Relaxed structures: I-42d CuAlSe2(110) on F-43m YPtSb(110)

2 cells of CuAlSe2(110) on 3 of YPtSb(110), with [1-10] along [1-1-2]; the film is strained by +3.3% and +2.0% in the plane and −2.0% along its normal. The learned potential PET-MAD placed the film on the substrate, for up to three pairs of terminations. DFT then relaxed up to 6 Å on each side of the interface, with the rest of the substrate held and the rest of the film rigid, and the same atoms of each slab alone.

The interface (24 Al, 24 Cu, 30 Pt, 30 Sb, 48 Se and 30 Y atoms), relaxed in r2SCAN+rVV10:
186
Lattice="4.6425 6.5655 0 -9.285 6.5655 0 0 0 60.48" pbc="T T F"
Sb -6.965 6.561 7.861
Sb -2.322 6.561 7.861
Sb 2.32 6.561 7.861
Y -2.319 3.272 7.962
Y -6.962 9.838 7.962
Y -2.319 9.838 7.962
Pt -4.64 4.957 8.156
Pt 0.002 4.957 8.156
Pt -4.64 11.523 8.156
Y 0 0.022 10.285
Pt -2.324 1.679 10.265
Sb -0.001 3.266 10.291
Y -4.642 6.588 10.285
Y 0 6.588 10.285
Pt -6.966 8.244 10.265
Pt -2.324 8.244 10.265
Sb -4.643 9.832 10.291
Sb -0.001 9.832 10.291
Y -2.321 3.283 12.603
Y 2.321 3.283 12.603
Pt -4.643 4.924 12.603
Pt 0 4.924 12.603
Sb -6.964 6.566 12.603
Sb -2.321 6.566 12.603
Sb 2.321 6.565 12.603
Y -2.321 9.848 12.603
Pt -4.643 11.49 12.603
Y 0 0 14.924
Pt -2.321 1.641 14.924
Sb -4.643 3.283 14.924
Sb 0 3.283 14.924
Y -4.643 6.566 14.924
Y 0 6.566 14.924
Pt -6.964 8.207 14.924
Pt -2.321 8.207 14.924
Sb -4.643 9.848 14.924
Y -2.321 3.283 17.245
Y 2.321 3.283 17.245
Pt -4.643 4.924 17.245
Pt 0 4.924 17.245
Sb -6.964 6.566 17.245
Sb -2.321 6.566 17.245
Sb 2.321 6.565 17.245
Y -2.321 9.848 17.245
Pt -4.643 11.49 17.245
Y 0 0 19.567
Pt -2.321 1.641 19.567
Sb -4.643 3.283 19.567
Sb 0 3.283 19.567
Y -4.643 6.566 19.567
Y 0 6.566 19.567
Pt -6.964 8.207 19.567
Pt -2.321 8.207 19.567
Sb -4.643 9.848 19.567
Y -2.321 3.283 21.888
Y 2.321 3.283 21.888
Pt -4.643 4.924 21.888
Pt 0 4.924 21.888
Sb -6.964 6.566 21.888
Sb -2.321 6.566 21.888
Sb 2.321 6.565 21.888
Y -2.321 9.848 21.888
Pt -4.643 11.49 21.888
Y 0 0 24.209
Pt -2.321 1.641 24.209
Sb -4.643 3.283 24.209
Sb 0 3.283 24.209
Y -4.643 6.566 24.209
Y 0 6.566 24.209
Pt -6.964 8.207 24.209
Pt -2.321 8.207 24.209
Sb -4.643 9.848 24.209
Y -2.28 3.344 26.443
Y -2.382 9.904 26.435
Sb -2.281 6.561 26.527
Sb 2.29 6.595 26.533
Y 2.318 3.3 26.561
Pt -4.63 4.972 26.575
Pt 0.033 4.971 26.557
Sb -6.982 6.54 26.593
Pt -4.693 11.563 26.616
Sb -0.061 9.642 28.495
Pt -2.26 8.169 28.627
Pt -6.819 8.219 28.712
Pt 2.199 8.215 28.747
Sb -0.11 3.249 28.784
Sb -4.46 9.793 28.859
Y -4.507 6.506 29.011
Y 0.132 6.316 29.148
Y 4.379 6.536 29.104
Al -6.819 9.183 30.937
Al -2.876 2.387 30.962
Se -4.451 4.382 31.029
Se 2.425 5.027 31.015
Se -1.894 7.366 31.096
Cu -4.505 10.91 31.145
Cu -2.205 4.965 31.412
Se 0.673 1.081 31.59
Se -5.377 7.974 32.771
Al -3.038 8.525 32.902
Cu -5.452 5.555 32.969
Se -3.008 10.986 32.981
Se -0.638 4.477 33.125
Cu 1.58 5.606 33.142
Se 1.675 8.007 33.2
Al -0.654 2.038 33.308
Se -4.225 4.651 34.903
Se -1.894 7.819 34.923
Cu -6.431 8.644 34.861
Al -4.19 11.895 34.932
Se 2.793 4.546 34.956
Al -1.901 5.402 34.974
Se 0.585 1.184 35.139
Cu 0.333 8.797 35.051
Cu -0.742 2.113 36.89
Se -0.693 4.56 36.89
Al -5.369 5.386 36.892
Al 1.595 5.386 36.892
Se -5.355 7.817 36.896
Se 1.609 7.817 36.896
Cu -3.063 8.678 36.89
Se -3.015 11.125 36.89
Se 0.467 1.279 38.827
Se -4.193 4.536 38.821
Se 2.771 4.536 38.821
Cu -1.9 5.398 38.821
Se -1.854 7.844 38.827
Al -6.53 8.669 38.824
Al 0.434 8.669 38.824
Cu -4.221 11.963 38.821
Al -0.727 2.103 40.754
Se -0.712 4.534 40.758
Cu -5.385 5.395 40.753
Cu 1.579 5.395 40.753
Se -5.336 7.843 40.753
Se 1.628 7.843 40.753
Al -3.048 8.669 40.754
Se -3.034 11.1 40.758
Se 0.45 1.253 42.684
Se -4.176 4.561 42.689
Se 2.788 4.561 42.689
Al -1.887 5.386 42.687
Se -1.872 7.819 42.684
Cu -6.542 8.68 42.683
Cu 0.421 8.68 42.683
Al -4.209 11.952 42.687
Cu -0.742 2.113 44.615
Se -0.693 4.56 44.616
Al -5.369 5.386 44.617
Al 1.595 5.386 44.617
Se -5.355 7.817 44.621
Se 1.609 7.817 44.621
Cu -3.063 8.678 44.615
Se -3.015 11.125 44.616
Se -4.193 4.536 46.546
Se 2.771 4.536 46.546
Cu -1.9 5.398 46.546
Al -6.53 8.669 46.549
Al 0.434 8.669 46.549
Cu -4.221 11.963 46.546
Se 0.467 1.279 46.552
Se -1.854 7.844 46.552
Se -5.287 7.814 48.444
Se 1.677 7.814 48.444
Al -0.684 2.107 48.497
Se -0.713 4.533 48.459
Al -3.005 8.673 48.497
Se -3.034 11.098 48.459
Cu -5.377 5.362 48.607
Cu 1.587 5.362 48.607
Se 0.519 1.221 50.381
Al -1.927 5.357 50.405
Se -1.803 7.787 50.381
Al -4.248 11.923 50.405
Se -4.14 4.394 50.45
Se 2.823 4.394 50.45
Cu -6.318 8.335 50.569
Cu 0.645 8.335 50.569
Al -5.686 5.785 51.61
Al 1.277 5.785 51.61
Cu -1.124 2.276 51.73
Cu -3.445 8.841 51.73
Se -0.694 4.605 52.286
Se -3.015 11.17 52.286
Se -5.324 7.804 52.654
Se 1.64 7.804 52.654

The strained slab of I-42d CuAlSe2(110) alone (24 Al, 24 Cu and 48 Se atoms), relaxed in r2SCAN+rVV10:
96
Lattice="4.6425 6.5655 0 -9.285 6.5655 0 0 0 35.84" pbc="T T F"
Se -4.206 4.563 6.988
Se 2.759 4.562 6.988
Se 0.432 1.359 7.326
Se -1.889 7.925 7.325
Cu -2.318 5.609 7.885
Cu -4.638 12.175 7.885
Al -6.887 9.104 8.038
Al 0.077 9.104 8.037
Cu -5.226 5.073 9.06
Cu 1.736 5.069 9.06
Al -0.801 2.095 9.219
Se -5.341 7.701 9.186
Se 1.622 7.701 9.186
Al -3.122 8.661 9.219
Se -0.694 4.529 9.251
Se -3.015 11.095 9.251
Cu -6.574 8.664 11.034
Cu 0.39 8.664 11.034
Al -1.892 5.417 11.144
Al -4.213 11.982 11.144
Se 0.403 1.28 11.172
Se -4.176 4.559 11.186
Se 2.788 4.559 11.186
Se -1.918 7.846 11.172
Cu -0.789 2.136 13.085
Se -0.74 4.583 13.085
Al -5.416 5.409 13.087
Al 1.548 5.409 13.087
Se -5.402 7.841 13.091
Se 1.562 7.841 13.091
Cu -3.11 8.702 13.085
Se -3.062 11.149 13.085
Se 0.42 1.302 15.022
Se -4.24 4.559 15.016
Se 2.724 4.559 15.016
Cu -1.947 5.421 15.016
Se -1.901 7.868 15.022
Al -6.577 8.693 15.019
Al 0.387 8.693 15.019
Cu -4.268 11.987 15.016
Al -0.773 2.127 16.949
Cu -5.432 5.419 16.948
Cu 1.532 5.419 16.948
Se -5.383 7.866 16.948
Se 1.581 7.866 16.948
Al -3.095 8.692 16.949
Se -0.759 4.558 16.953
Se -3.081 11.124 16.953
Se 0.403 1.277 18.879
Se -4.222 4.585 18.884
Se 2.741 4.585 18.884
Al -1.934 5.41 18.882
Se -1.919 7.842 18.879
Cu -6.589 8.704 18.878
Cu 0.374 8.704 18.878
Al -4.256 11.975 18.882
Cu -0.789 2.136 20.81
Se -0.74 4.583 20.811
Al -5.416 5.409 20.812
Al 1.548 5.409 20.812
Se -5.402 7.841 20.816
Se 1.562 7.841 20.816
Cu -3.11 8.702 20.81
Se -3.062 11.149 20.811
Se 0.42 1.302 22.747
Se -4.24 4.559 22.741
Se 2.724 4.559 22.741
Cu -1.947 5.421 22.741
Se -1.901 7.868 22.747
Al -6.577 8.693 22.744
Al 0.387 8.693 22.744
Cu -4.268 11.987 22.741
Se -5.334 7.838 24.639
Se 1.63 7.837 24.639
Al -0.73 2.131 24.692
Se -0.76 4.557 24.654
Al -3.052 8.696 24.692
Se -3.081 11.122 24.654
Cu -5.424 5.386 24.802
Cu 1.54 5.386 24.802
Se 0.472 1.245 26.576
Se -4.187 4.417 26.645
Se 2.776 4.417 26.645
Al -1.974 5.381 26.6
Se -1.85 7.81 26.576
Al -4.295 11.946 26.6
Cu -6.365 8.358 26.764
Cu 0.598 8.358 26.764
Al -5.733 5.808 27.805
Al 1.231 5.808 27.805
Cu -1.171 2.3 27.925
Cu -3.492 8.865 27.925
Se -0.741 4.628 28.481
Se -3.062 11.194 28.481
Se -5.371 7.827 28.849
Se 1.593 7.827 28.849
